Relaxed structures: Fd-3m C(100) on Ibam Ba2ZnSb2(010)

8 cells of C(100) on 1 of Ba2ZnSb2(010), with [010] along [001]; the film is strained by +1.2% and −2.1% in the plane and +0.2% along its normal. The learned potential PET-MAD placed the film on the substrate, for up to three pairs of terminations. DFT then relaxed up to 6 Å on each side of the interface, with the rest of the substrate held and the rest of the film rigid, and the same atoms of each slab alone.

The strained slab of Fd-3m C(100) alone (C128H16), relaxed in r2SCAN+rVV10:
144
Lattice="6.9684 0 0 0 7.2047 0 0 0 28" pbc="T T F"
C 5.811 0.496 6.904
C 3.091 1.333 6.907
C 4.069 2.3 6.907
C 1.347 3.136 6.908
C 2.324 4.103 6.908
C 6.573 4.935 6.903
C 0.581 5.903 6.903
C 4.833 6.735 6.904
C 3.63 0.092 7.587
C 5.273 1.736 7.587
C 1.888 1.895 7.588
C 3.528 3.54 7.587
C 0.141 3.696 7.588
C 1.785 5.344 7.587
C 5.37 5.496 7.587
C 0.046 7.142 7.588
C 0.966 0.917 8.392
C 6.188 2.718 8.392
C 4.448 4.519 8.392
C 2.709 6.319 8.393
C 4.448 0.918 8.649
C 2.708 2.718 8.65
C 0.966 4.517 8.647
C 6.191 6.32 8.648
C 1.836 0.014 9.339
C 0.093 1.817 9.338
C 5.32 3.621 9.34
C 3.579 5.419 9.341
C 5.321 0.017 9.483
C 3.577 1.817 9.486
C 1.836 3.617 9.485
C 0.095 5.419 9.481
C 2.696 0.904 10.308
C 6.2 0.928 10.308
C 0.954 2.706 10.308
C 4.459 2.73 10.308
C 2.716 4.53 10.308
C 6.183 4.51 10.308
C 0.973 6.33 10.308
C 4.441 6.31 10.308
C 0.094 0.016 11.198
C 3.578 0.016 11.198
C 1.836 1.817 11.198
C 5.32 1.817 11.198
C 0.094 3.619 11.198
C 3.578 3.619 11.198
C 1.836 5.42 11.198
C 5.32 5.42 11.198
C 0.965 0.917 12.09
C 4.449 0.917 12.09
C 2.707 2.718 12.09
C 6.191 2.718 12.09
C 0.965 4.519 12.09
C 4.449 4.519 12.09
C 2.707 6.32 12.09
C 6.191 6.32 12.09
C 1.836 0.016 12.982
C 5.32 0.016 12.982
C 0.094 1.817 12.982
C 3.578 1.817 12.982
C 1.836 3.619 12.982
C 5.32 3.619 12.982
C 0.094 5.42 12.982
C 3.578 5.42 12.982
C 2.707 0.917 13.874
C 6.191 0.917 13.874
C 0.965 2.718 13.874
C 4.449 2.718 13.874
C 2.707 4.519 13.874
C 6.191 4.519 13.874
C 0.965 6.32 13.874
C 4.449 6.32 13.874
C 0.094 0.016 14.766
C 3.578 0.016 14.766
C 1.836 1.817 14.766
C 5.32 1.817 14.766
C 0.094 3.619 14.766
C 3.578 3.619 14.766
C 1.836 5.42 14.766
C 5.32 5.42 14.766
C 0.965 0.917 15.658
C 4.449 0.917 15.658
C 2.707 2.718 15.658
C 6.191 2.718 15.658
C 0.965 4.519 15.658
C 4.449 4.519 15.658
C 2.707 6.32 15.658
C 6.191 6.32 15.658
C 1.836 0.016 16.546
C 5.32 0.016 16.546
C 0.094 1.817 16.546
C 3.578 1.817 16.546
C 1.836 3.618 16.546
C 5.32 3.618 16.546
C 0.094 5.42 16.546
C 3.578 5.42 16.546
C 2.707 0.917 17.436
C 6.191 0.917 17.436
C 0.965 2.718 17.436
C 4.449 2.718 17.436
C 2.707 4.519 17.436
C 6.191 4.519 17.436
C 0.965 6.32 17.436
C 4.449 6.32 17.436
C 0.092 0.015 18.32
C 3.576 0.015 18.32
C 1.834 1.816 18.32
C 5.319 1.816 18.32
C 0.092 3.617 18.32
C 3.576 3.617 18.32
C 1.834 5.419 18.32
C 5.319 5.419 18.32
C 0.963 0.912 19.221
C 4.447 0.912 19.221
C 2.705 2.713 19.221
C 6.19 2.713 19.221
C 0.963 4.514 19.221
C 4.447 4.514 19.221
C 2.705 6.315 19.221
C 6.19 6.315 19.221
C 1.939 0.119 20.058
C 5.423 0.119 20.058
C 0.197 1.921 20.058
C 3.681 1.921 20.058
C 1.939 3.722 20.058
C 5.423 3.722 20.058
C 0.197 5.523 20.058
C 3.681 5.523 20.058
H 2.696 0.778 20.32
H 6.18 0.778 20.32
H 0.954 2.579 20.32
H 4.438 2.579 20.32
H 2.696 4.38 20.32
H 6.18 4.38 20.32
H 0.954 6.181 20.32
H 4.438 6.181 20.32
H 3.366 1.671 21.072
H 6.85 1.671 21.072
H 1.624 3.472 21.072
H 5.108 3.472 21.072
H 3.366 5.273 21.072
H 6.85 5.273 21.072
H 1.624 7.075 21.072
H 5.108 7.075 21.072
